Relaxed structures: amorphous Co60P20Ta11Cr9

A learned potential made each cell by melting and quenching, and DFT then relaxed it at 0 K.

A cell of the glass, with its volume free (Co59Cr9P20Ta11), relaxed in r2SCAN:
99
Lattice="10.5441 0 0 0 10.5441 0 0 0 10.5441" pbc="T T T"
Ta 8.683 1.726 0.009
Co 2.841 5.586 0.122
P 4.471 9.232 0.064
Co 6.399 8.191 0.329
Co 5.274 5.611 0.618
Co 10.276 3.521 0.693
Co 9.022 8.199 0.745
Co 7.562 6.138 0.849
Cr 4.376 3.458 0.956
Co 0.768 8.736 1.006
Co 3.088 10.453 1.207
P 6.549 2.335 1.349
Co 7.064 0.022 1.427
P 1.763 6.931 1.38
Co 3.909 7.45 1.36
Co 9.511 10.373 1.416
Cr 10.002 5.977 1.547
P 2.514 2.024 1.582
Co 7.984 4.001 1.578
Co 0.366 1.888 2.196
Ta 1.685 4.399 2.151
Co 5.198 9.287 2.339
P 0.903 10.308 2.381
Co 5.899 6.744 2.536
Co 5.024 1.246 2.588
Ta 7.633 8.469 2.732
P 9.764 3.678 2.834
Co 5.944 3.948 2.947
Co 3.999 5.412 2.922
Co 2.537 8.858 2.905
Cr 8.296 1.574 3.003
Co 7.973 5.921 3.236
Co 10.246 8.499 3.312
Co 3.597 2.996 3.416
Co 2.343 0.912 3.45
Cr 1.854 6.706 3.699
P 4.316 7.687 3.809
Co 10.135 5.462 4.138
Co 10.421 0.567 4.178
Co 8.065 3.639 4.316
Co 6.633 10.504 4.253
Cr 0.951 2.969 4.445
P 8.704 9.839 4.516
Ta 4.178 10.216 4.45
P 2.786 4.636 4.554
Ta 5.969 5.573 4.947
Ta 5.685 2.486 4.968
Co 8.698 7.594 5.061
P 0.357 7.338 5.334
P 1.697 0.158 5.437
Co 3.569 6.531 5.51
Co 2.16 8.603 5.533
Co 3.035 1.92 5.647
P 8.44 5.374 5.603
Ta 8.515 1.491 5.806
Co 1.319 5.455 5.993
Co 5.434 8.442 6.05
Co 10.254 9.536 6.1
Co 9.853 3.732 6.241
P 5.894 0.288 6.406
Co 0.437 1.504 6.494
Co 3.414 4.135 6.575
Co 7.663 9.516 6.656
Co 7.456 3.777 6.767
P 1.351 3.489 6.949
Co 3.67 10.465 6.871
Co 7.566 6.839 6.957
P 5.46 4.116 7.166
Co 5.02 6.253 7.307
Co 0.834 7.739 7.519
Co 3.425 8.175 7.489
Co 4.845 2.019 7.591
P 9.216 8.29 7.666
Ta 9.822 5.672 7.827
Co 1.524 10.048 7.754
Co 7.172 1.161 8.064
Co 2.349 1.856 8.067
P 8.655 2.774 8.191
Ta 2.444 5.974 8.214
Co 9.674 0.641 8.252
P 6.35 7.725 8.443
Co 5.476 9.624 8.402
Co 0.143 3.063 8.711
Co 4.278 4.42 9.051
Cr 6.585 5.454 9.061
Co 3.443 0.101 9.241
Co 8.389 7.083 9.375
Co 10.383 9.161 9.392
Cr 6.434 3.159 9.49
Co 4.49 7.166 9.501
Ta 7.891 9.758 9.51
P 3.898 2.255 9.562
Cr 2.326 8.5 9.723
Co 8.693 4.517 9.758
P 0.683 4.834 9.926
Co 0.469 6.923 9.906
Ta 1.022 0.773 10.201
Cr 5.64 0.873 10.231
Co 2.1 3.219 10.328

A cell of the glass, with its volume free (Co61Cr9P20Ta11), relaxed in r2SCAN:
101
Lattice="10.5934 0 0 0 10.5934 0 0 0 10.5934" pbc="T T T"
Co 2.961 4.854 0.131
Cr 4.136 7.195 0.139
Co 4.824 9.605 0.188
Ta 10.452 0.307 0.318
P 6.343 0.782 0.47
Co 4.177 1.348 0.681
Co 7.463 2.896 0.702
P 6.82 5.009 0.68
Co 9.202 7.27 0.737
Co 9.875 2.768 0.845
Cr 1.842 2.52 1.002
Co 4.971 3.575 0.962
Co 0.772 4.849 1.399
Co 1.989 0.143 1.642
Co 8.392 0.689 1.578
Co 0.607 8.677 1.59
P 3.031 8.778 1.56
Ta 6.931 7.279 1.99
Cr 8.899 4.867 2.142
Cr 4.644 5.675 2.07
P 10.566 6.659 2.229
Co 6.474 9.737 2.193
Co 2.29 6.812 2.432
Co 6.006 1.721 2.631
P 3.847 2.354 2.557
Co 8.851 9.017 2.613
Co 2.706 4.321 2.68
Co 4.179 10.468 2.725
P 0.325 3.209 2.789
Cr 6.791 4.116 2.801
Cr 4.65 8 3.124
Cr 8.673 2.444 3.187
Ta 10.581 0.264 3.347
Co 1.964 1.942 3.45
Co 2.197 9.156 3.557
Co 7.854 0.203 3.84
Co 8.648 6.796 3.844
Co 0.153 8.029 3.9
Co 4.776 3.809 3.984
Co 0.405 5.273 3.965
Co 6.254 5.982 4.108
Co 3.592 5.865 4.334
P 5.77 10.556 4.337
Co 6.865 8.54 4.528
Co 4.156 1.489 4.681
P 2.234 0.301 4.796
P 2.064 7.349 4.757
Co 0.04 2.774 4.868
Ta 8.483 4.536 4.985
Ta 6.601 2.381 5.166
Co 9.401 9.425 5.196
Ta 2.589 3.619 5.303
P 9.039 1.203 5.362
P 5.192 7.282 5.434
Co 4.112 9.483 5.359
Co 1.348 9.091 6.011
Co 1.724 5.765 6.141
Ta 10.067 6.958 6.055
Co 0.464 0.73 6.171
Co 4.912 5.11 6.175
Co 7.356 10.499 6.227
P 0.061 4.399 6.341
Co 7.274 6.503 6.316
Co 3.437 7.286 6.606
Co 5.198 0.536 6.766
Co 2.837 0.958 6.819
P 8.095 8.502 6.773
P 6.819 4.285 6.865
Co 9.424 2.478 7.023
Co 5.86 8.606 7.04
Co 4.468 2.773 7.101
Co 1.298 2.732 7.281
Co 8.881 4.926 7.575
Co 7.094 2.012 7.661
Co 3.148 4.84 7.84
Ta 9.454 10.25 7.948
Co 1.045 8.015 8.049
Ta 3.616 9.127 8.161
Co 0.664 5.509 8.331
Co 5.099 6.369 8.374
Co 1.376 10.579 8.387
Ta 9.045 7.162 8.691
Co 6.396 10.497 8.729
Co 4.134 0.771 8.837
P 2.649 6.732 8.86
P 8.651 3.133 8.978
Cr 2.847 2.747 9.147
Co 6.89 4.441 9.094
Co 0.114 2.163 9.249
P 4.678 4.297 9.341
P 5.854 8.318 9.268
Co 5.726 2.282 9.529
Co 8.315 1.162 9.725
Co 10.393 8.795 9.847
P 0.953 4.086 9.955
Co 7.06 6.771 10.064
P 2.386 0.674 10.182
Cr 9.267 5.022 10.23
Co 2.161 8.983 10.193
Co 1.006 6.76 10.497
Ta 7.871 9.282 10.588

A cell of the glass, with its volume free (Co59Cr9P20Ta11), relaxed in r2SCAN:
99
Lattice="10.5171 0 0 0 10.5171 0 0 0 10.5171" pbc="T T T"
Co 3.478 1.088 0.133
Co 0.046 5.61 0.05
Co 5.15 5.735 0.06
Co 5.861 1.327 0.405
Co 6.856 3.558 0.456
Ta 8.598 1.317 0.821
P 8.713 4.674 0.834
Co 2.483 5.683 0.962
Co 10.239 3.18 1.132
Ta 6.256 7.85 1.198
Co 8.741 9.074 1.415
Co 2.082 2.896 1.514
Co 0.475 9.938 1.585
Ta 3.31 8.46 1.683
P 5.432 4.404 1.84
Co 8.723 6.586 1.888
Co 0.66 7.439 1.863
Co 4.92 10.488 1.999
Co 2.484 0.439 2.134
Co 4.407 2.314 2.121
P 0.395 1.469 2.222
P 7.058 10.069 2.308
Co 4.569 6.398 2.406
Co 6.739 1.737 2.608
Ta 0.386 4.955 2.673
Ta 8.07 3.815 3
Cr 3.284 4.328 3.061
P 2.372 6.554 3.087
Co 8.986 0.358 3.237
P 10.242 8.92 3.327
Co 5.601 8.633 3.45
Co 6.472 6.352 3.795
Cr 8.1 8.336 3.804
Co 1.895 8.633 3.827
P 3.799 9.943 3.843
Co 10.053 2.525 3.896
Co 5.695 3.699 3.872
Co 2.921 1.616 4.068
P 8.638 5.939 4.07
Co 0.716 0.285 4.171
Co 10.451 6.949 4.339
P 1.545 3.409 4.379
Co 5.18 1.576 4.551
Cr 7.058 10.471 4.682
Cr 4.022 7.412 4.787
Co 7.628 2.336 4.931
Co 1.873 5.511 4.956
P 5.093 5.258 5.184
Co 3.558 3.535 5.462
Co 7.456 4.697 5.517
P 6.369 8.145 5.513
Ta 9.946 4.235 5.701
Cr 0.071 8.944 5.747
Co 5.041 9.841 5.851
Ta 9.415 0.993 5.985
Co 1.412 1.921 5.997
Ta 2.457 10.041 5.988
P 2.139 7.455 6.149
Co 5.796 3.265 6.416
Ta 8.535 7.177 6.352
Co 4.025 1.427 6.589
Co 3.636 5.681 6.726
Co 6.142 6.286 6.837
Co 0.42 6.377 6.757
Co 6.628 1.137 6.875
Co 7.485 9.539 7.028
Co 1.721 4.145 7.078
Co 8.121 2.981 7.253
Co 3.957 8.108 7.391
P 3.885 3.612 7.734
Co 0.697 0.198 7.76
Co 0.02 2.602 7.846
Co 8.278 5.241 7.799
P 9.467 9.288 7.82
P 5.453 9.787 8.043
Cr 1.411 8.417 8.182
Co 2.415 2.054 8.324
P 10.497 4.971 8.361
P 4.81 6.185 8.516
Cr 3.177 10.322 8.486
Co 8.984 0.951 8.641
Co 5.044 1.57 8.731
Co 6.044 4.154 8.655
Co 9.76 7.169 8.722
Cr 2.331 5.788 8.858
Co 6.177 7.867 9.072
P 7.209 2.127 9.208
Co 9.14 3.481 9.491
Cr 7.317 10.019 9.706
Co 1.319 3.726 9.819
Co 3.668 7.613 9.829
Co 7.58 5.842 9.926
Co 10.073 9.471 9.927
Ta 0.855 1.254 10.115
P 8.337 7.866 10.195
Co 4.778 9.613 10.233
Ta 3.868 3.545 10.335
P 1.376 7.427 10.328
Co 2.093 9.532 10.325

A cell of the glass, with its volume free (Co61Cr9P20Ta11), relaxed in r2SCAN:
101
Lattice="10.6117 0 0 0 10.6117 0 0 0 10.6117" pbc="T T T"
P 7.042 6.361 0.062
Co 4.968 4.996 0.239
Co 9.159 5.607 0.245
Co 2.78 8.059 0.159
Cr 5.601 0.103 0.532
Co 0.861 4.396 0.613
P 10.08 0.958 0.69
P 2.843 5.892 0.726
P 6.941 2.508 0.844
Co 9.466 9.378 0.923
Co 1.453 1.787 1.017
Co 9.24 3.148 1.112
Cr 0.449 6.984 1.204
Co 3.153 3.616 1.348
Ta 5.173 7.588 1.381
Co 1.346 9.948 1.449
Co 8.085 0.867 1.489
P 3.681 9.572 1.494
P 7.277 9.52 1.683
Co 3.712 1.254 1.775
Cr 8.325 7.349 1.904
Cr 7.252 4.806 2.028
Co 5.356 3.072 2.2
P 9.962 5.063 2.249
Co 4.508 5.407 2.585
Co 2.424 7.683 2.668
Co 0.984 3.278 2.795
Co 2.023 5.375 2.804
Co 10.044 1.534 2.869
Co 10.406 8.601 2.939
Cr 5.79 0.549 3.003
P 2.104 1.321 3.263
Co 7.706 2.305 3.319
P 6.549 6.605 3.448
Co 6.608 8.715 3.535
Co 8.677 10.196 3.54
Co 3.165 9.99 3.59
Co 3.35 3.202 3.753
Co 0.077 6.46 3.832
Co 9.494 3.729 3.993
Co 0.61 10.522 4.022
Co 4.455 7.434 4.127
P 5.583 2.67 4.36
Co 8.587 7.595 4.37
P 1.68 8.665 4.51
Co 5.947 4.962 4.639
P 5.035 9.628 4.649
P 3.694 5.262 4.678
Co 6.73 0.896 5.132
Ta 1.266 4.355 5.091
Co 1.379 1.963 5.194
Co 8.26 5.524 5.215
Cr 3.873 1.153 5.342
Co 2.247 6.735 5.283
Ta 9.405 1.197 5.39
Co 10.247 8.603 5.444
Co 7.424 3.169 5.629
Co 7.883 9.521 5.653
Ta 6.281 7.663 6.015
Co 3.483 8.794 6.124
Co 4.56 3.672 6.152
P 9.493 3.945 6.186
Cr 1.191 10.184 6.433
Cr 0.001 6.194 6.458
Co 4.475 6.24 6.718
Co 5.552 10.157 6.671
P 2.536 2.919 6.779
Co 8.542 7.438 6.909
Co 6.719 5.046 7.005
Co 7.661 0.66 7.242
Co 2.552 5.026 7.308
P 2.52 7.23 7.462
Co 9.406 9.687 7.458
P 3.501 10.587 7.483
Ta 6.304 2.509 7.846
Co 0.436 3.913 7.759
Co 0.346 8.039 7.799
P 10.144 1.068 7.856
Co 8.808 2.773 7.917
Co 1.658 1.381 7.962
Co 7.177 9.059 8.03
Co 4.024 1.989 8.055
Co 8.898 5.454 8.103
Co 4.84 4.463 8.443
Co 2.253 9.152 8.492
Co 6.347 6.66 8.622
Ta 4.677 8.53 8.786
Co 5.64 0.272 8.892
Ta 0.947 6.02 9.242
Co 3.615 6.264 9.249
Ta 9.037 7.823 9.438
Ta 2.584 3.49 9.483
Ta 8.109 0.293 9.608
P 9.679 4.012 9.577
Co 0.177 10.454 9.575
Co 0.199 2.289 9.677
Cr 7.232 4.146 9.748
Ta 3.076 0.467 10.012
P 0.809 8.568 10.138
Co 5 2.519 10.306
Co 6.833 8.623 10.342
